Relaxed structures: Ga2SnGeSe2

In Ga2SnGeSe2, every Ge atom was replaced by Si or Pb. Each began in the structure of Ga2SnGeSe2, and the atoms and the lattice relaxed within its symmetry.

Ga2SnGeSe2 (R3m), relaxed in SCAN+rVV10 (VASP):
{"group": "R3m", "cell": {"a": 3.999, "c": 34.062}, "sites": [["Ga", "3a", 0, 0, 0.2566], ["Ga", "3a", 0, 0, 0.7451], ["Ge", "3a", 0, 0, 0.816], ["Se", "3a", 0, 0, 0.3816], ["Se", "3a", 0, 0, 0.6207], ["Sn", "3a", 0, 0, 0.18]]}

Ga2SnGeSe2 (R3m), relaxed in r2SCAN+rVV10 (our DFT code):
{"group": "R3m", "cell": {"a": 3.995, "c": 34.024}, "sites": [["Ga", "3a", 0, 0, 0.2568], ["Ga", "3a", 0, 0, 0.7452], ["Ge", "3a", 0, 0, 0.8159], ["Se", "3a", 0, 0, 0.3814], ["Se", "3a", 0, 0, 0.6208], ["Sn", "3a", 0, 0, 0.1799]]}

Ga2SnGeSe2 (R3m), relaxed in LDA (CP2K):
{"group": "R3m", "cell": {"a": 3.959, "c": 33.353}, "sites": [["Ga", "3a", 0, 0, 0.2555], ["Ga", "3a", 0, 0, 0.7427], ["Ge", "3a", 0, 0, 0.1837], ["Se", "3a", 0, 0, 0.3779], ["Se", "3a", 0, 0, 0.6201], ["Sn", "3a", 0, 0, 0.8201]]}

Ga2SnSiSe2 (R3m), relaxed in r2SCAN+rVV10 (our DFT code):
{"group": "R3m", "cell": {"a": 3.968, "c": 33.921}, "sites": [["Ga", "3a", 0, 0, 0.2538], ["Ga", "3a", 0, 0, 0.7439], ["Se", "3a", 0, 0, 0.3794], ["Se", "3a", 0, 0, 0.6181], ["Si", "3a", 0, 0, 0.1838], ["Sn", "3a", 0, 0, 0.8209]]}

Ga2SnPbSe2 (R3m), unstable to distortion according to a learned potential, relaxed in SCAN+rVV10 (VASP) (doubtful: the cells may differ in a second way, such as a distortion that only some of them made, so their differences needn't come from the stated change):
{"group": "R3m", "cell": {"a": 3.725, "c": 38.922}, "sites": [["Ga", "3a", 0, 0, 0.2924], ["Ga", "3a", 0, 0, 0.4819], ["Pb", "3a", 0, 0, 0.0887], ["Se", "3a", 0, 0, 0.1807], ["Se", "3a", 0, 0, 0.5955], ["Sn", "3a", 0, 0, 0.3607]]}

Ga2SnPbSe2 (started in R3m), unstable to distortion according to a learned potential, relaxed in r2SCAN+rVV10 (our DFT code) (doubtful: the cells may differ in a second way, such as a distortion that only some of them made, so their differences needn't come from the stated change):
{"group": "Cm", "cell": {"a": 6.444, "b": 3.719, "c": 13.214, "beta": 99.37}, "sites": [["Ga", "2a", 0.0414, 0.5, 0.7894], ["Ga", "2a", 0.3507, 0, 0.2203], ["Pb", "2a", 0.2443, 0.5, 0.4003], ["Se", "2a", 0.1521, 0.5, 0.1247], ["Se", "2a", 0.2383, 0, 0.8796], ["Sn", "2a", 0.4733, 0, 0.5856]]}

Ga2SnPbSe2 (R3m), unstable to distortion according to a learned potential, relaxed in LDA (CP2K) (doubtful: the cells may differ in a second way, such as a distortion that only some of them made, so their differences needn't come from the stated change):
{"group": "R3m", "cell": {"a": 3.678, "c": 38.248}, "sites": [["Ga", "3a", 0, 0, 0.2922], ["Ga", "3a", 0, 0, 0.482], ["Pb", "3a", 0, 0, 0.089], ["Se", "3a", 0, 0, 0.1816], ["Se", "3a", 0, 0, 0.5943], ["Sn", "3a", 0, 0, 0.3609]]}

Ga2SnPbSe2 (Cm), held on the lattice of Ga2SnGeSe2, relaxed in rVV10 (our DFT code) (doubtful):
{"group": "Cm", "cell": {"a": 7.099, "b": 4.096, "c": 11.671, "beta": 101.63}, "sites": [["Ga", "2a", 0.2346, 0.5, 0.1954], ["Ga", "2a", 0.2696, 0, 0.8015], ["Pb", "2a", 0.3061, 0.5, 0.433], ["Se", "2a", 0.1309, 0.5, 0.8867], ["Se", "2a", 0.3735, 0, 0.1119], ["Sn", "2a", 0.1853, 0, 0.5714]]}

Ga2SnPbSe2 (Cm), held on the lattice of Ga2SnGeSe2, relaxed in r2SCAN+rVV10 (our DFT code):
{"group": "Cm", "cell": {"a": 6.92, "b": 3.993, "c": 11.594, "beta": 101.4}, "sites": [["Ga", "2a", 0.2403, 0.5, 0.2016], ["Ga", "2a", 0.2702, 0, 0.7958], ["Pb", "2a", 0.3004, 0.5, 0.4342], ["Se", "2a", 0.1317, 0.5, 0.8818], ["Se", "2a", 0.3787, 0, 0.1172], ["Sn", "2a", 0.1788, 0, 0.5694]]}
